Relaxed crystal structures

K2TeO4 (I4/mmm), no spin, relaxed in r2SCAN:
{"group": "I4/mmm", "cell": {"a": 3.959, "c": 13.291}, "sites": [["K", "4e", 0, 0, 0.3422], ["Te", "2a", 0, 0, 0], ["O", "4c", 0, 0.5, 0], ["O", "4e", 0, 0, 0.1396]]}

K2Pt3O8 (C2/m), relaxed in r2SCAN:
{"group": "C2/m", "cell": {"a": 12.656, "b": 6.22, "c": 5.285, "beta": 108.21}, "sites": [["K", "4i", 0.2717, 0, 0.8305], ["Pt", "2a", 0, 0, 0], ["Pt", "4h", 0, 0.2559, 0.5], ["O", "4i", 0.0837, 0, 0.3983], ["O", "4i", 0.4113, 0, 0.5536], ["O", "8j", 0.0852, 0.223, 0.8814]]}

LaSnO (Cmcm), relaxed in r2SCAN:
{"group": "Cmcm", "cell": {"a": 3.969, "b": 16.911, "c": 4.305}, "sites": [["La", "4c", 0, 0.1791, 0.25], ["Sn", "4c", 0, 0.4463, 0.25], ["O", "4c", 0, 0.7504, 0.25]]}

LaSnO (P4/nmm), no spin, relaxed in r2SCAN:
{"group": "P4/nmm", "origin": 2, "cell": {"a": 4.089, "c": 8.416}, "sites": [["La", "2c", 0.25, 0.25, 0.1433], ["Sn", "2c", 0.25, 0.25, 0.5707], ["O", "2a", 0.75, 0.25, 0]]}
